Relaxed surfaces of CsAgHg2Te2Se2Ba2F2 (Cm)

Miller indices refer to the conventional cell with roughly a = 6.3 Å, b = 34.7 Å, c = 6.4 Å, beta = 89.4°. A slab's termination, or an adsorbate's site, needn't be the most stable one. Unless it was free, the lattice is the bulk crystal's, which may come from another functional.

A (021) slab (4 Ag, 8 Ba, 4 Cs, 8 F, 8 Hg, 8 Se and 8 Te atoms), relaxed in r2SCAN+rVV10 with the first 17 atoms held:
48
Lattice="6.2903 0 0 3.0566 18.3345 0 0 0 28.0348" pbc="T T F"
Ba 4.663 9.509 11.879
Te 4.501 17.786 12.03
Se 1.514 8.305 12.279
F 3.076 11.431 12.872
F 6.222 11.414 12.878
Se 7.792 14.58 13.431
Hg 6.725 16.913 13.423
Te 4.789 5.013 13.51
Hg 2.555 6.614 13.879
Ba 4.659 13.301 13.864
Cs 1.629 2.729 14.156
Ag 3.277 16.712 14.307
Ba 7.804 10.64 14.848
Te 4.789 0.575 15.151
Se 4.647 9.387 15.352
F 3.052 12.579 15.848
F 6.197 12.48 15.885
Cs 1.598 0.531 8.358
Te 7.864 16.938 8.972
Ba 1.647 8.369 9.168
Se 4.805 7.245 9.394
F 6.423 10.202 10.001
F 2.98 10.315 9.984
Hg 5.948 15.458 9.998
Te 1.504 3.811 10.314
Se 4.522 13.516 10.521
Hg 3.688 5.348 10.656
Ba 7.758 12.145 10.9
Ag 2.827 15.626 11.178
Cs 4.691 1.727 11.42
Ag 6.505 6.016 11.502
Se 4.599 15.69 16.348
Te 1.489 5.997 16.433
Hg 5.523 18.095 16.453
Hg 3.838 7.382 16.729
Ba 7.725 14.354 16.959
Ag 6.469 8.252 17.432
Cs 4.735 3.798 17.488
Ba 4.551 11.685 17.793
Te 1.654 1.651 18.423
Se 7.608 10.497 18.357
F 5.967 13.609 18.7
F 3.13 13.606 18.757
Hg 2.73 8.718 19.304
Hg 3.608 0.154 19.379
Te 4.799 7.135 19.593
Ba 4.555 15.454 19.575
Se 7.738 16.39 19.961

A (110) slab (4 Ag, 8 Ba, 4 Cs, 8 F, 8 Hg, 8 Se and 8 Te atoms), relaxed in r2SCAN+rVV10 with the first 19 atoms held:
48
Lattice="6.3613 0 0 0.0438 17.481 0 0 0 28.9884" pbc="T T F"
Se 4.916 10.883 12.304
Hg 5.688 2.905 12.969
Te 1.668 14.272 13.023
F 3.276 7.889 13.335
Cs 4.787 16.634 13.259
F 0.105 7.928 13.362
Te 1.624 1.446 13.874
Se 4.872 4.87 14.402
Ag 0.09 12.227 14.377
Ba 1.656 6.173 14.611
Ba 4.833 8.986 15.166
Se 1.614 10.272 15.356
Ag 0.046 2.879 15.865
Te 4.672 13.779 15.88
F 0.061 7.259 16.437
F 3.232 7.306 16.425
Cs 1.438 16.037 16.525
Te 4.628 0.896 16.721
Hg 2.514 12.189 16.778
Ag 0.313 13.286 8.924
Se 1.893 11.375 9.007
Ba 4.999 10.125 9.248
Te 4.728 14.918 9.567
Ag 0.242 3.818 10.337
F 0.047 8.413 10.292
F 3.507 8.514 10.333
Cs 1.519 17.225 10.288
Te 4.688 2.024 10.385
Hg 2.755 13.084 10.815
Se 1.861 5.521 11.111
Ba 4.924 6.777 11.622
Hg 5.713 13.299 11.778
Ba 1.728 9.494 12.026
Hg 2.713 3.35 12.248
Se 1.598 4.333 17.35
Ba 4.76 5.791 17.914
Hg 5.718 11.981 18.048
Hg 2.497 2.045 18.136
Ba 1.548 8.485 18.272
Se 4.681 9.731 18.354
Te 1.547 13.192 19.158
Hg 5.601 1.796 19.298
F 0.164 6.721 19.523
F 2.94 6.694 19.491
Cs 4.677 15.498 19.58
Te 1.499 0.39 20.078
Se 4.687 3.794 20.54
Ba 1.52 4.869 20.506
